Relaxed surfaces of KIrPtAsSi (Imm2)

Miller indices refer to the conventional cell with roughly a = 4.1 Å, b = 4.1 Å, c = 13.2 Å. A slab's termination, or an adsorbate's site, needn't be the most stable one. Unless it was free, the lattice is the bulk crystal's, which may come from another functional.

A (001) slab with C added as an adsorbate (4 As, 1 C, 4 Ir, 4 K, 4 Pt and 4 Si atoms), relaxed in r2SCAN with the first 13 atoms held:
21
Lattice="5.6541 0 0 0.0169 5.6541 0 0 0 29.117" pbc="T T F"
K 2.836 2.827 6.919
As 2.827 0 8.498
As 0.008 2.827 8.498
Pt 1.418 1.414 9.987
Ir 4.245 1.414 9.959
Ir 1.426 4.241 9.959
Pt 4.253 4.241 9.987
Si 0 0 11.27
Si 2.836 2.827 11.27
K 2.827 0 13.309
K 0.008 2.827 13.309
As 0 0 15.279
As 2.836 2.827 15.279
Ir 1.422 1.418 16.589
Pt 4.25 1.42 16.791
Pt 1.432 4.245 16.791
Ir 4.259 4.247 16.887
Si 2.718 0.112 18.133
Si 0.12 2.718 18.133
C 1.449 1.445 18.683
K 5.452 5.436 19.975

A (001) slab with C added as an adsorbate (4 As, 1 C, 4 Ir, 4 K, 4 Pt and 4 Si atoms), relaxed in r2SCAN with the first 13 atoms held:
21
Lattice="5.6541 0 0 0.0169 5.6541 0 0 0 29.117" pbc="T T F"
K 2.836 2.827 6.919
As 2.827 0 8.498
As 0.008 2.827 8.498
Pt 1.418 1.414 9.987
Ir 4.245 1.414 9.959
Ir 1.426 4.241 9.959
Pt 4.253 4.241 9.987
Si 0 0 11.27
Si 2.836 2.827 11.27
K 2.827 0 13.309
K 0.008 2.827 13.309
As 0 0 15.279
As 2.836 2.827 15.279
Ir 1.415 1.418 16.78
Pt 4.262 1.43 16.787
Ir 4.228 4.232 16.795
Pt 1.369 4.201 16.87
C 0.305 2.678 17.788
Si 2.832 0.004 18.113
Si 4.455 2.89 18.857
K 0.088 0.108 19.874

A (001) slab (4 As, 4 Ir, 4 K, 4 Pt and 4 Si atoms), relaxed in r2SCAN with the first 13 atoms held:
20
Lattice="5.6541 0 0 0.0169 5.6541 0 0 0 29.117" pbc="T T F"
K 2.836 2.827 6.919
As 2.827 0 8.498
As 0.008 2.827 8.498
Pt 1.418 1.414 9.987
Ir 4.245 1.414 9.959
Ir 1.426 4.241 9.959
Pt 4.253 4.241 9.987
Si 0 0 11.27
Si 2.836 2.827 11.27
K 2.827 0 13.309
K 0.008 2.827 13.309
As 0 0 15.279
As 2.836 2.827 15.279
Ir 1.418 1.413 16.725
Ir 4.253 4.24 16.725
Pt 4.243 1.415 16.757
Pt 1.428 4.238 16.757
Si 2.827 0 18.055
Si 0.008 2.827 18.055
K 5.668 5.651 19.783

A (001) slab with CH3 added as an adsorbate (4 As, 1 C, 3 H, 4 Ir, 4 K, 4 Pt and 4 Si atoms), relaxed in r2SCAN with the first 13 atoms held:
24
Lattice="5.6541 0 0 0.0169 5.6541 0 0 0 29.117" pbc="T T F"
K 2.836 2.827 6.919
As 2.827 0 8.498
As 0.008 2.827 8.498
Pt 1.418 1.414 9.987
Ir 4.245 1.414 9.959
Ir 1.426 4.241 9.959
Pt 4.253 4.241 9.987
Si 0 0 11.27
Si 2.836 2.827 11.27
K 2.827 0 13.309
K 0.008 2.827 13.309
As 0 0 15.279
As 2.836 2.827 15.279
Pt 1.432 4.231 16.741
Ir 4.247 4.231 16.715
Ir 1.433 1.379 16.791
Pt 4.218 1.379 16.829
Si 5.658 2.85 18.031
Si 2.842 5.58 18.075
K 5.652 0.213 19.752
C 2.829 5.122 19.979
H 1.987 4.449 20.177
H 3.686 4.481 20.21
H 2.784 0.312 20.683
